Relaxed point defects in InSbO4 (P21/c)

Each is one defect in a periodic cell, named by the atoms that it adds and removes. Nearby atoms may have rearranged, and its site needn't be the most stable one. Unless it was free, the lattice is the bulk crystal's, which may come from another functional.

One interstitial In atom (In13O48Sb12, charge +2, atomic moments summing to 0.9 μB), loosely relaxed in r2SCAN+rVV10:
73
Lattice="0 9.5718 0 7.777 4.7859 -5.2967 -9.4312 0 -5.2998" pbc="T T T"
O 0.173 13.23 -9.541
O -1.443 5.673 -8.859
O -1.403 10.474 -8.591
Sb 0.17 4.819 -7.926
In 3.055 7.174 -7.942
Sb 0.162 9.521 -7.946
Sb -5.539 9.565 -7.945
In -2.769 11.941 -7.857
In 3.056 11.96 -7.935
In -2.822 7.082 -7.783
O 1.773 13.506 -7.257
O -3.939 3.968 -7.215
O -3.975 8.689 -7.197
O 1.758 8.681 -7.245
O -6.701 3.433 -6.993
O -1.042 3.513 -6.998
O -1.034 8.194 -7.019
O 4.736 8.25 -6.947
O -6.718 8.298 -6.941
O 4.744 13.106 -6.944
O -5.393 5.841 -6.274
O 0.342 5.882 -6.265
O 0.316 10.635 -6.268
O -5.257 10.681 -6.288
O 6.135 5.918 -6.154
O -7.955 1.283 -6.135
O -2.402 6.254 -5.951
O 3.257 6.287 -6.028
O -8.24 6.581 -5.982
O -2.443 11.1 -5.973
O 3.265 11.118 -6.015
In -9.198 8.974 -5.399
Sb -6.425 2.362 -5.335
In 2.024 4.77 -5.33
Sb -6.478 7.148 -5.288
In 7.756 7.085 -5.284
Sb -0.825 7.168 -5.27
Sb 4.75 7.188 -5.254
In -3.652 9.535 -5.268
In 1.999 9.591 -5.326
Sb -0.847 11.963 -5.311
Sb 4.843 11.971 -5.299
In -3.697 4.789 -5.239
In 7.645 9.976 -5.23
O -4.944 3.279 -4.554
O 0.736 3.293 -4.633
O -4.879 7.969 -4.585
O 0.785 8.026 -4.629
O -7.858 3.634 -4.462
O 6.315 8.217 -4.46
O 6.486 12.711 -4.545
O -2.011 3.676 -4.306
O 3.694 3.678 -4.316
O 3.597 8.439 -4.289
O -1.978 8.5 -4.32
O -6.398 6.003 -3.651
O -6.421 1.336 -3.622
O -0.61 6.04 -3.586
O 5.026 6.108 -3.595
O 5.074 10.825 -3.645
O -0.641 10.932 -3.57
O 2.322 10.431 -3.397
O -3.435 0.875 -3.347
O -3.42 5.639 -3.32
O 2.267 5.568 -3.342
In 1.156 2.451 -2.805
Sb 3.888 4.76 -2.65
In 1.124 7.194 -2.75
Sb -1.829 4.746 -2.641
Sb -1.839 9.612 -2.635
O -0.25 8.675 -2.038
O -0.225 3.826 -1.721
O -1.744 5.909 -1.01

O in place of one Sb atom (In12O49Sb11, charge +1, atomic moments summing to 1.7 μB), loosely relaxed in r2SCAN+rVV10:
72
Lattice="0 9.5718 0 7.777 4.7859 -5.2967 -9.4312 0 -5.2998" pbc="T T T"
O 0.601 6.247 -8.863
O 1.358 10.901 -8.901
O -0.685 5.976 -8.77
O -1.413 10.432 -8.668
Sb -5.5 4.815 -7.954
Sb 0.195 9.591 -7.963
In -2.675 11.951 -8.012
In -2.684 7.292 -7.888
In 3.133 7.258 -7.876
O 0.353 4.093 -7.544
O 1.795 8.728 -7.251
O -3.916 3.911 -7.232
O -3.932 8.819 -7.229
O -6.689 3.474 -7.07
O -6.674 8.216 -7.069
O 1.517 13.23 -7.066
O -0.832 3.426 -7.003
O -0.965 8.266 -7.025
O 4.677 13.034 -7.032
O -5.357 5.838 -6.224
O 6.104 5.809 -6.229
O -5.472 10.616 -6.21
O 0.325 10.616 -6.233
O 6.035 10.647 -6.229
O -8.229 1.597 -6.089
O 0.441 5.951 -6.103
O -8.114 6.229 -6.109
O -2.386 6.302 -6.067
O 3.363 6.312 -6.002
O 3.274 11.142 -6.028
O -2.438 11.196 -6.039
Sb -6.63 2.449 -5.398
In -3.678 4.748 -5.313
Sb -6.599 7.187 -5.326
Sb -0.786 7.182 -5.308
Sb 4.971 7.156 -5.28
In -3.725 9.614 -5.287
In 2.054 9.566 -5.304
Sb 4.871 12 -5.306
In 1.966 4.888 -5.229
Sb -0.823 11.908 -5.239
O 0.761 3.24 -4.582
O -4.992 8.049 -4.567
O 6.589 7.994 -4.568
O 6.48 12.872 -4.598
O -5.014 3.096 -4.542
O 0.735 8.141 -4.532
O -7.813 8.421 -4.514
O -1.985 3.716 -4.363
O -7.707 3.815 -4.419
O 3.726 3.781 -4.377
O -2.027 8.524 -4.39
O 3.803 8.518 -4.372
O 5.174 6.107 -3.56
O -0.727 6.17 -3.553
O -0.719 10.891 -3.559
O 5.022 10.946 -3.595
O -3.476 5.546 -3.375
O 2.289 10.437 -3.379
O -3.504 0.86 -3.346
O 2.367 5.711 -3.35
In 1.007 2.409 -2.688
Sb -1.829 4.801 -2.652
In -4.703 7.097 -2.712
In 1.023 7.191 -2.665
Sb -1.887 9.543 -2.651
Sb 3.872 9.586 -2.664
O -0.302 8.678 -1.967
O -0.244 3.953 -1.948
O -2.956 3.451 -1.683
In 0.111 9.505 -0.08
In -0.011 4.825 -0.021

O in place of one Sb atom (In12O49Sb11, charge +3), loosely relaxed in r2SCAN+rVV10:
72
Lattice="0 9.5718 0 7.777 4.7859 -5.2967 -9.4312 0 -5.2998" pbc="T T T"
O -0.985 5.96 -8.857
O 0.291 6.194 -8.9
O 1.309 10.956 -8.857
O -1.421 10.403 -8.64
In -2.745 11.893 -8.002
Sb -5.485 4.81 -7.933
In -2.714 7.292 -7.868
In 3.169 7.268 -7.87
Sb 0.191 9.579 -7.936
O 0.246 4.323 -7.352
O 1.815 8.737 -7.267
O -3.902 3.91 -7.225
O -3.915 8.854 -7.228
O -6.669 3.445 -7.088
O -6.628 8.133 -7.094
O 1.462 13.411 -7.138
O -0.795 3.472 -6.992
O -0.951 8.215 -7.021
O -5.392 5.782 -6.166
O 6.082 5.756 -6.195
O -5.506 10.568 -6.206
O 0.31 10.577 -6.199
O 6.026 10.616 -6.217
O 0.431 5.888 -6.098
O -2.398 6.259 -6.06
O 3.347 6.323 -5.989
O -8.188 6.368 -5.973
O -2.432 11.221 -6.037
O 3.241 11.179 -6.004
Sb -6.642 2.419 -5.435
In -3.682 4.691 -5.292
Sb 4.976 7.14 -5.271
Sb -6.549 7.198 -5.313
Sb -0.862 7.18 -5.285
In 2.071 9.544 -5.311
In -3.733 9.647 -5.281
In 7.757 9.6 -5.299
Sb 4.883 11.991 -5.315
In 2.049 4.859 -5.193
Sb -0.817 11.883 -5.214
O 0.791 3.226 -4.626
O 0.809 7.958 -4.634
O 6.607 7.965 -4.569
O 6.527 12.817 -4.599
O -5.036 3.014 -4.542
O -4.951 8.041 -4.539
O -7.607 8.65 -4.524
O -1.951 3.717 -4.367
O -7.692 3.77 -4.392
O 3.782 3.802 -4.376
O 3.824 8.524 -4.393
O -2.006 8.563 -4.403
O -0.75 6.177 -3.555
O 4.976 10.948 -3.596
O 5.14 6.132 -3.528
O -0.717 10.9 -3.531
O -3.49 5.488 -3.355
O 2.243 10.365 -3.368
O -3.502 0.853 -3.335
O 2.332 5.653 -3.29
In 1.023 2.415 -2.709
In -4.691 7.056 -2.695
In 1.017 7.156 -2.651
Sb 3.86 9.557 -2.671
Sb -1.816 4.782 -2.642
Sb -1.892 9.547 -2.638
O -0.184 4.001 -1.963
O -0.279 8.676 -2.008
O -3.083 8.219 -1.751
O -2.906 3.407 -1.684
O 1.177 1.602 -0.81
In 0.096 9.476 -0.105

O in place of one Sb atom (In12O49Sb11, charge -1, atomic moments summing to 1.7 μB), loosely relaxed in r2SCAN+rVV10:
72
Lattice="0 9.5718 0 7.777 4.7859 -5.2967 -9.4312 0 -5.2998" pbc="T T T"
O -1.413 10.431 -8.656
O -1.78 5.469 -8.646
Sb -5.523 4.803 -7.957
In 2.934 7.115 -7.953
Sb 0.193 9.569 -7.954
In -2.596 12.047 -8.046
In -2.673 7.245 -7.93
O 0.335 4.152 -7.618
O -3.886 3.97 -7.292
O -3.92 8.769 -7.234
O 1.804 8.756 -7.234
O -6.68 8.243 -7.052
O 1.54 13.327 -7.141
O -0.791 3.41 -7.008
O -6.664 3.469 -6.994
O -0.975 8.262 -7.006
O -5.356 5.875 -6.261
O -5.361 10.673 -6.301
O 6.087 5.837 -6.244
O 0.331 10.615 -6.223
O 6.03 10.625 -6.23
O 0.393 5.949 -6.08
O -8.116 6.218 -6.096
O -2.402 11.232 -6.05
O -8.145 1.591 -5.997
O 3.32 6.304 -6.02
O -2.435 6.384 -5.99
O 3.259 11.155 -6.032
Sb -6.513 2.401 -5.258
In -3.644 4.794 -5.334
Sb -6.582 7.177 -5.329
Sb -0.803 7.19 -5.279
Sb 4.923 7.176 -5.331
In -9.313 9.553 -5.33
In -3.721 9.639 -5.298
In 2.045 9.573 -5.295
Sb 4.866 11.988 -5.31
In 1.934 4.896 -5.238
Sb -0.789 11.922 -5.221
O 6.468 12.848 -4.654
O 0.819 3.213 -4.561
O -4.906 3.319 -4.611
O -4.982 8.048 -4.58
O 6.508 8.046 -4.599
O 0.74 8.14 -4.512
O -7.877 8.311 -4.5
O -7.733 3.755 -4.36
O -1.918 3.762 -4.38
O 3.704 3.754 -4.37
O 3.768 8.535 -4.387
O -2.002 8.558 -4.377
O -6.371 1.34 -3.683
O -6.414 6.107 -3.604
O 5.047 6.151 -3.602
O 5.058 10.931 -3.617
O -0.72 6.178 -3.516
O -0.66 10.903 -3.542
O -3.423 0.892 -3.375
O -3.434 5.614 -3.375
O 2.306 10.444 -3.365
O 2.307 5.667 -3.331
In -4.709 7.113 -2.715
Sb 3.907 9.595 -2.67
In 1.072 2.422 -2.614
Sb -1.848 4.784 -2.641
In 1.016 7.198 -2.641
Sb -1.863 9.569 -2.64
O -0.25 3.935 -1.941
O -0.28 8.709 -1.935
O -3.022 3.434 -1.739
O -3.091 8.255 -1.739
In -0.001 4.794 -0.006

O in place of one Sb atom (In12O49Sb11, charge -3), loosely relaxed in r2SCAN+rVV10:
72
Lattice="0 9.5718 0 7.777 4.7859 -5.2967 -9.4312 0 -5.2998" pbc="T T T"
In -1.708 9.621 -10.553
O 0.003 8.523 -9.632
O -1.816 5.27 -8.601
O -1.399 10.551 -8.643
In -2.19 12.566 -8.178
In -2.623 7.037 -7.975
Sb -5.484 9.579 -7.986
Sb 0.159 9.587 -7.952
In 2.895 7.079 -7.94
O 0.573 4.004 -7.665
O -3.946 3.906 -7.273
O -3.907 8.676 -7.266
O 1.762 8.739 -7.228
O -6.679 8.233 -7.065
O -6.687 3.473 -6.975
O -1.032 8.293 -6.999
O 1.798 13.339 -7.033
O -0.647 3.579 -6.813
O -5.359 5.879 -6.257
O -5.361 10.653 -6.306
O 0.338 10.623 -6.224
O 6.02 10.613 -6.236
O 0.436 6.049 -6.11
O -8.067 6.103 -6.145
O 3.275 11.093 -6.05
O -2.391 11.302 -6.116
O -8.141 1.605 -6.009
O 3.316 6.292 -6.023
O -2.445 6.38 -5.946
In -3.662 9.648 -5.38
In -9.363 0.088 -5.282
Sb -6.513 2.399 -5.259
In -3.659 4.773 -5.341
Sb -6.623 7.184 -5.322
Sb -0.796 7.201 -5.286
Sb 4.897 7.185 -5.331
In 2.03 9.573 -5.286
Sb 4.827 11.945 -5.265
In 1.882 4.915 -5.23
Sb -0.803 11.92 -5.222
O 6.42 12.844 -4.758
O -4.934 3.331 -4.577
O 6.509 8.008 -4.594
O -5.017 8.081 -4.603
O -8.031 8.227 -4.595
O 0.805 3.202 -4.527
O 0.702 8.188 -4.464
O -1.943 3.751 -4.352
O -2.015 8.544 -4.372
O 3.741 8.525 -4.405
O 3.664 3.726 -4.345
O -6.369 1.309 -3.715
O -6.407 6.096 -3.608
O 4.951 6.168 -3.616
O 5.077 10.878 -3.639
O -0.72 6.166 -3.518
O -0.671 10.888 -3.546
O -3.428 0.887 -3.406
O -3.441 5.615 -3.379
O 2.322 10.441 -3.355
O 2.271 5.664 -3.328
Sb 3.883 4.798 -2.651
In -4.701 7.136 -2.73
In 1.063 2.415 -2.613
Sb -1.86 4.776 -2.632
In 0.989 7.211 -2.605
Sb -1.882 9.56 -2.636
O -0.28 3.912 -1.911
O -0.274 8.756 -1.922
O -3.062 3.441 -1.741
O -3.077 8.233 -1.729
O -1.717 1.086 -0.973

O in place of one Sb atom (In12O49Sb11, charge +2, atomic moments summing to 0.9 μB), loosely relaxed in r2SCAN+rVV10:
72
Lattice="0 9.5718 0 7.777 4.7859 -5.2967 -9.4312 0 -5.2998" pbc="T T T"
O -0.169 13.048 -9.748
O 0.553 6.236 -8.88
O -0.755 5.955 -8.803
O -1.414 10.41 -8.663
Sb -5.484 4.802 -7.967
Sb 0.2 9.585 -7.962
In -2.652 11.958 -8.017
In -2.685 7.292 -7.888
In 3.144 7.261 -7.873
O 0.332 4.168 -7.513
O 1.795 8.721 -7.251
O -3.922 3.896 -7.225
O -3.959 8.79 -7.206
O -6.707 3.491 -7.066
O 1.531 13.265 -7.081
O -0.841 3.447 -6.996
O -6.703 8.244 -7.013
O -0.985 8.275 -7.007
O 4.683 13.044 -7.026
O -5.337 5.829 -6.23
O -5.467 10.635 -6.222
O 0.34 10.617 -6.242
O 6.066 10.667 -6.245
O -8.213 1.578 -6.103
O 0.502 6.006 -6.143
O -2.361 6.263 -6.089
O -8.155 6.326 -6.035
O 3.359 6.311 -6
O 3.287 11.141 -6.026
O -2.427 11.204 -6.042
Sb -6.63 2.455 -5.407
In -3.664 4.706 -5.305
Sb -6.53 7.155 -5.335
Sb -0.837 7.201 -5.298
Sb 4.962 7.165 -5.275
In -3.722 9.647 -5.296
In 2.067 9.565 -5.312
In 7.753 9.601 -5.306
Sb 4.888 11.992 -5.309
In 2.01 4.845 -5.234
Sb -0.812 11.914 -5.25
O 0.762 3.254 -4.575
O 6.588 7.984 -4.566
O 0.771 8.058 -4.591
O 6.484 12.894 -4.595
O -5.022 3.088 -4.536
O -5.046 8.122 -4.529
O -7.711 3.808 -4.423
O 3.729 3.751 -4.363
O -2.051 8.518 -4.382
O -1.983 3.698 -4.341
O 3.787 8.5 -4.346
O -6.389 6.097 -3.62
O -0.693 6.145 -3.594
O 5.183 6.095 -3.569
O -0.694 10.87 -3.583
O 5.048 10.93 -3.603
O -3.491 0.879 -3.355
O -3.454 5.577 -3.395
O 2.279 10.416 -3.381
O 2.37 5.706 -3.342
In 1.008 2.41 -2.694
Sb -1.823 4.805 -2.654
In -4.701 7.108 -2.697
In 1.03 7.194 -2.668
Sb -1.892 9.56 -2.654
Sb 3.871 9.592 -2.658
O -0.301 8.678 -1.979
O -0.226 3.975 -1.946
O -2.965 3.473 -1.666
O -1.677 1.047 -0.952
In 0.067 9.546 -0.093

O in place of one Sb atom (In12O49Sb11, charge -2, atomic moments summing to 0.9 μB), loosely relaxed in r2SCAN+rVV10:
72
Lattice="0 9.5718 0 7.777 4.7859 -5.2967 -9.4312 0 -5.2998" pbc="T T T"
In -1.691 9.591 -10.569
In -1.596 4.875 -10.542
O 0.021 8.523 -9.643
O -1.405 10.495 -8.651
O -1.801 5.281 -8.575
In -2.399 12.348 -8.129
In -2.615 7.053 -7.974
In 2.923 7.094 -7.954
Sb -5.471 9.586 -7.98
Sb 0.171 9.571 -7.952
O 0.416 4.161 -7.67
O -3.966 3.915 -7.263
O -3.895 8.69 -7.263
O 1.779 8.739 -7.229
O 1.649 13.387 -7.147
O -0.694 3.449 -6.96
O -6.696 3.48 -6.975
O -6.67 8.245 -7.047
O -1.008 8.271 -6.999
O 4.686 13.033 -7.032
O -5.363 5.871 -6.257
O 6.062 5.865 -6.259
O -5.339 10.664 -6.308
O 0.333 10.608 -6.218
O 6.01 10.602 -6.228
O 0.418 5.997 -6.078
O -8.113 6.205 -6.089
O -2.387 11.296 -6.106
O -8.129 1.582 -6.009
O 3.309 6.297 -6.024
O 3.244 11.14 -6.047
O -2.447 6.382 -5.944
In -3.662 9.637 -5.361
Sb -6.506 2.391 -5.26
In -3.651 4.779 -5.333
Sb -6.574 7.176 -5.328
Sb -0.8 7.195 -5.279
Sb 4.899 7.183 -5.331
In 2.037 9.572 -5.29
Sb 4.835 11.957 -5.29
In 1.913 4.9 -5.233
Sb -0.788 11.92 -5.223
O 6.439 12.839 -4.748
O 0.822 3.201 -4.556
O -4.927 3.332 -4.588
O 6.513 8.002 -4.599
O -4.99 8.074 -4.593
O -7.952 8.248 -4.508
O 0.718 8.171 -4.48
O 3.671 3.737 -4.359
O -1.916 3.763 -4.374
O 3.762 8.547 -4.408
O -2 8.553 -4.368
O -6.347 1.306 -3.712
O -6.403 6.101 -3.605
O 4.953 6.168 -3.61
O 5.095 10.924 -3.62
O -0.723 6.184 -3.503
O -0.654 10.896 -3.547
O -3.406 0.897 -3.408
O -3.44 5.609 -3.372
O 2.342 10.447 -3.362
O 2.258 5.66 -3.314
Sb 3.875 4.801 -2.657
In -4.702 7.133 -2.727
In 1.072 2.409 -2.616
Sb -1.851 4.778 -2.636
In 0.997 7.229 -2.613
Sb -1.866 9.567 -2.632
O -0.257 3.924 -1.926
O -0.264 8.761 -1.901
O -3.045 3.433 -1.747

O in place of one In atom (In11O49Sb12, charge +1, atomic moments summing to 1.7 μB), loosely relaxed in r2SCAN+rVV10:
72
Lattice="0 9.5718 0 7.777 4.7859 -5.2967 -9.4312 0 -5.2998" pbc="T T T"
In -1.651 9.557 -10.581
O 0.037 8.521 -9.62
O 0.088 13.198 -9.567
O 1.377 6.133 -8.872
O -1.377 5.673 -8.688
O -1.414 10.444 -8.653
Sb 0.215 4.774 -7.992
In -2.662 7.203 -7.973
Sb -5.51 4.77 -7.95
In 3.029 7.223 -7.917
Sb -5.536 9.588 -7.936
Sb 0.189 9.583 -7.93
In -2.622 11.957 -7.885
O -3.869 3.953 -7.293
O -3.902 8.788 -7.276
O 1.759 8.724 -7.184
O 1.803 13.504 -7.233
O -6.674 3.425 -7.013
O -0.978 3.487 -6.978
O -6.689 8.203 -7.036
O -0.993 8.281 -6.955
O 4.738 8.269 -6.995
O 4.727 13.02 -7.009
O -5.4 5.818 -6.247
O 0.339 5.854 -6.234
O -5.381 10.639 -6.243
O 6.052 10.641 -6.233
O 0.336 10.653 -6.229
O -8.164 6.307 -6.012
O -2.43 6.348 -6.019
O 3.268 6.374 -5.972
O -2.406 11.121 -5.956
O 3.221 11.103 -6.037
O -8.157 1.512 -5.896
Sb 4.812 11.904 -5.361
Sb -6.558 2.402 -5.271
Sb -0.803 2.403 -5.264
In -3.69 4.792 -5.304
In 2.036 4.765 -5.319
Sb -6.57 7.181 -5.297
Sb -0.827 7.179 -5.277
Sb 4.9 7.188 -5.291
In -3.69 9.562 -5.309
In 1.994 9.571 -5.25
O 6.663 12.825 -4.813
O -4.958 3.261 -4.587
O -4.929 7.993 -4.633
O 6.487 8.057 -4.589
O 0.797 3.209 -4.529
O 0.734 8.062 -4.471
O 3.842 3.754 -4.402
O 3.754 8.58 -4.36
O -1.984 3.723 -4.339
O -1.997 8.517 -4.276
O -6.397 6.072 -3.609
O -0.677 6.125 -3.564
O 5.032 6.161 -3.566
O 5.124 11.006 -3.623
O -0.669 10.855 -3.541
O -3.541 0.873 -3.381
O 2.303 5.546 -3.378
O -3.44 5.642 -3.366
O 2.302 10.459 -3.32
In 1.099 7.07 -2.655
In -4.753 7.162 -2.695
Sb -1.859 4.782 -2.645
Sb -1.972 9.661 -2.619
In 0.979 2.367 -2.543
O -0.253 3.96 -1.924
O -0.378 8.562 -1.67
O -1.767 1.116 -0.998
O -0.327 8.88 -0.304

O in place of one In atom (In11O49Sb12, charge -1), loosely relaxed in r2SCAN+rVV10:
72
Lattice="0 9.5718 0 7.777 4.7859 -5.2967 -9.4312 0 -5.2998" pbc="T T T"
O -1.287 5.448 -10.284
O 0.079 13.071 -9.471
O -1.261 5.774 -8.88
O -1.385 10.396 -8.665
Sb 0.285 4.692 -7.99
In -2.726 7.221 -7.978
Sb 0.217 9.563 -7.951
In -2.639 12.003 -8.043
O -4.012 3.878 -7.228
O -3.964 8.725 -7.214
O 1.784 8.678 -7.225
O 1.841 13.469 -7.178
O -6.8 3.373 -6.978
O -1.026 3.542 -6.996
O -6.704 8.217 -6.98
O -0.989 8.238 -7.029
O 4.678 8.336 -6.971
O 4.732 13.026 -6.985
O 0.348 5.85 -6.333
O 0.358 10.665 -6.283
O -5.397 5.816 -6.25
O -5.452 10.605 -6.219
O -2.378 6.255 -6.133
O -2.44 11.131 -6.077
O -8.12 6.261 -6.021
O 3.268 6.332 -5.981
O 3.331 11.086 -5.994
O -8.328 1.661 -5.785
Sb -6.505 2.412 -5.264
In -3.681 4.784 -5.328
In 1.991 4.805 -5.254
Sb -6.563 7.157 -5.276
Sb -0.826 7.165 -5.33
Sb 4.911 7.156 -5.326
In -3.674 9.565 -5.295
In 2.045 9.553 -5.295
Sb -0.851 11.965 -5.33
Sb 4.925 11.975 -5.281
O -4.917 3.237 -4.561
O 0.731 3.24 -4.581
O -4.943 8 -4.595
O 0.793 7.976 -4.63
O 6.474 8.069 -4.583
O 6.477 12.813 -4.606
O -2.012 8.457 -4.381
O -7.703 3.707 -4.339
O -2.034 3.682 -4.34
O 3.673 3.702 -4.33
O 3.719 8.481 -4.331
O -0.658 6.049 -3.66
O -0.693 10.852 -3.688
O -6.36 1.276 -3.622
O -6.325 6.012 -3.618
O 5.044 6.107 -3.594
O 5.019 10.864 -3.576
O -3.435 0.816 -3.379
O -3.411 5.669 -3.417
O 2.249 5.639 -3.314
O 2.228 10.392 -3.312
Sb -1.859 4.779 -2.657
Sb 3.852 4.764 -2.654
In 0.894 2.298 -2.638
In -4.677 2.361 -2.629
In -4.693 7.157 -2.647
In 0.956 7.226 -2.599
Sb -1.825 9.544 -2.602
Sb 3.862 9.554 -2.641
O -0.233 8.761 -1.995
O -0.271 3.898 -1.94
O -1.757 1.239 -1.127
O -1.675 5.857 -0.986
In -0.002 4.79 -0.011

O in place of one In atom (In11O49Sb12, charge -3), loosely relaxed in r2SCAN+rVV10:
72
Lattice="0 9.5718 0 7.777 4.7859 -5.2967 -9.4312 0 -5.2998" pbc="T T T"
O 0.076 13.158 -9.536
O -1.033 5.887 -8.699
O -1.386 10.457 -8.676
O -2.304 5.092 -8.538
In -2.485 12.272 -8.159
Sb 0.353 4.733 -8.001
In -2.754 7.113 -7.971
Sb 0.194 9.562 -7.981
O -4.055 3.86 -7.26
O -3.929 8.705 -7.257
O 1.78 8.687 -7.266
O 1.912 13.496 -7.208
O -6.756 3.463 -7.037
O -0.848 3.497 -6.978
O -6.668 8.206 -7.039
O -1.001 8.256 -7.022
O 0.382 5.838 -6.266
O -5.358 10.618 -6.272
O 0.36 10.619 -6.274
O -5.395 5.845 -6.249
O -2.412 11.209 -6.131
O -8.125 1.503 -5.983
O -8.127 6.277 -6.027
O -2.418 6.316 -6.016
O 3.244 6.354 -6.02
O 3.292 11.104 -6.042
Sb -6.576 2.365 -5.35
In -3.696 4.751 -5.365
In -3.617 9.611 -5.362
In 2.004 4.787 -5.263
Sb 4.899 7.143 -5.348
Sb -6.567 7.195 -5.299
Sb -0.813 7.174 -5.338
In 2.052 9.542 -5.327
In 7.746 9.573 -5.303
Sb -0.809 11.949 -5.329
Sb 4.897 11.931 -5.308
O 6.542 12.67 -4.817
O -4.978 3.239 -4.625
O 0.781 3.191 -4.561
O -4.934 8.042 -4.63
O 0.804 7.985 -4.639
O 6.48 8.018 -4.589
O -7.731 3.72 -4.365
O -2 3.705 -4.394
O 3.736 3.756 -4.39
O -1.983 8.501 -4.4
O 3.766 8.549 -4.421
O -0.714 10.884 -3.66
O -6.293 1.29 -3.642
O -6.353 6.062 -3.619
O -0.689 6.094 -3.633
O 4.824 6.241 -3.568
O 5.051 10.895 -3.597
O -3.419 0.823 -3.402
O -3.45 5.598 -3.42
O 2.288 10.398 -3.39
O 2.183 5.623 -3.337
In -4.685 2.373 -2.689
Sb -1.849 4.755 -2.693
Sb 3.813 4.79 -2.661
In -4.668 7.161 -2.71
Sb 3.908 9.574 -2.678
In 0.916 2.23 -2.563
In 0.966 7.227 -2.612
Sb -1.824 9.545 -2.605
O -0.199 8.786 -2.066
O -0.264 3.901 -1.96
O -3.014 8.182 -1.754
O -3.062 3.472 -1.749
O -1.766 1.132 -1.042
O -1.746 5.766 -1

O in place of one In atom (In11O49Sb12, charge -2, atomic moments summing to 0.9 μB), loosely relaxed in r2SCAN+rVV10:
72
Lattice="0 9.5718 0 7.777 4.7859 -5.2967 -9.4312 0 -5.2998" pbc="T T T"
O 0.098 13.217 -9.583
O -2.252 4.969 -8.777
O -1.178 5.817 -8.703
O -1.4 10.398 -8.672
In -2.594 12.055 -8.073
Sb 0.364 4.692 -7.994
In -2.761 7.263 -7.969
Sb 0.213 9.564 -7.982
O -3.962 3.939 -7.283
O 1.807 8.714 -7.272
O -3.94 8.778 -7.238
O 1.922 13.483 -7.195
O -6.701 3.451 -7.055
O -0.967 8.219 -7.056
O -0.897 3.467 -7.028
O -6.663 8.201 -7.042
O 0.349 5.805 -6.293
O -5.386 10.618 -6.252
O 0.344 10.611 -6.267
O -5.399 5.836 -6.234
O -2.415 6.295 -6.11
O -2.42 11.175 -6.085
O -8.154 1.552 -5.96
O -8.132 6.298 -6.024
O 3.241 6.372 -6.002
O 3.304 11.109 -6.019
Sb -6.576 2.38 -5.346
In -3.701 4.764 -5.348
In 2.014 4.797 -5.254
Sb -6.567 7.197 -5.305
Sb -0.828 7.164 -5.346
Sb 4.907 7.153 -5.342
In 2.053 9.542 -5.323
In -3.662 9.613 -5.313
Sb -0.809 11.962 -5.325
Sb 4.914 11.951 -5.314
O 0.803 7.964 -4.667
O 6.553 12.661 -4.724
O -4.959 3.216 -4.628
O 0.787 3.202 -4.573
O -4.93 8.021 -4.621
O 6.498 8.035 -4.609
O -7.707 3.739 -4.375
O -1.994 3.722 -4.404
O 3.768 3.785 -4.395
O -1.991 8.501 -4.42
O 3.77 8.549 -4.404
O -0.689 6.088 -3.651
O -6.366 1.324 -3.605
O -6.374 6.097 -3.605
O -0.725 10.907 -3.644
O 5.008 10.913 -3.579
O 4.909 6.254 -3.541
O -3.434 0.812 -3.369
O -3.44 5.61 -3.422
O 2.251 10.386 -3.378
O 2.224 5.643 -3.336
In -4.695 2.372 -2.678
Sb -1.845 4.761 -2.689
Sb 3.85 4.805 -2.661
In -4.659 7.151 -2.69
Sb 3.872 9.583 -2.664
In 0.92 2.249 -2.566
In 0.978 7.225 -2.627
Sb -1.816 9.549 -2.6
O -0.214 8.754 -2.066
O -0.248 3.919 -1.975
O -3.046 3.467 -1.75
O -3.003 8.184 -1.749
O -1.772 1.108 -1.011
O -1.732 5.781 -0.992
In 0.001 4.786 -0.034

Sb in place of one O atom (In12O47Sb13, charge +1), loosely relaxed in r2SCAN+rVV10:
72
Lattice="0 9.5718 0 7.777 4.7859 -5.2967 -9.4312 0 -5.2998" pbc="T T T"
O 1.389 6.236 -8.858
O 1.294 11.012 -8.864
O -1.489 10.165 -8.586
Sb -2.404 5.684 -8.292
In -2.458 8.287 -8.103
Sb 0.257 4.814 -7.87
Sb 0.34 9.59 -7.94
In -2.653 11.875 -7.93
In 3.076 11.953 -7.914
O -3.711 4.217 -7.397
O 1.988 8.846 -7.305
O 1.87 13.538 -7.262
O -6.713 8.176 -7.062
O -4.105 8.728 -7.112
O -0.944 3.276 -7.024
O -6.605 3.358 -7.049
O -0.691 8.168 -6.974
O -5.455 5.767 -6.213
O 6.029 5.784 -6.249
O -5.512 10.56 -6.188
O 0.336 10.569 -6.218
O 6.062 10.559 -6.243
O -2.306 6.165 -6.075
O 0.424 5.774 -6.038
O -8.185 6.414 -5.973
O 3.251 6.367 -5.997
O -2.478 11.044 -5.998
O 3.283 11.131 -5.955
O -8.239 1.637 -5.922
Sb 4.879 7.173 -5.357
Sb -6.553 2.397 -5.288
In 2.093 4.707 -5.28
Sb -0.781 7.127 -5.259
Sb -6.535 7.214 -5.319
In 2.045 9.547 -5.288
Sb -0.843 11.915 -5.288
Sb 4.927 11.895 -5.29
In -3.723 4.843 -5.235
In -3.803 9.604 -5.203
O 6.47 8.135 -4.816
O -4.874 3.197 -4.698
O 0.803 3.142 -4.618
O -4.875 7.905 -4.607
O 0.8 8.026 -4.572
O 6.579 12.629 -4.601
O -1.985 3.731 -4.385
O -7.644 3.819 -4.397
O -1.998 8.493 -4.411
O -7.603 8.611 -4.446
O 3.777 8.561 -4.371
O 3.808 3.713 -4.335
O 4.91 6.155 -3.626
O -0.74 10.898 -3.573
O -0.731 6.162 -3.523
O 5.027 10.896 -3.501
O -3.495 0.783 -3.302
O 2.199 5.539 -3.318
O -3.461 5.624 -3.323
O 2.208 10.389 -3.332
In -4.681 2.402 -2.675
Sb -1.845 4.759 -2.669
Sb 3.831 4.798 -2.655
In 1.025 7.149 -2.675
Sb -1.864 9.525 -2.659
In 0.989 2.361 -2.649
Sb 3.799 9.582 -2.635
O -0.18 3.969 -2.045
O -0.23 8.705 -2.007
O -2.981 3.393 -1.781
O -2.977 8.171 -1.701
In 0.101 4.801 -0.157
In 0.075 9.424 -0.111
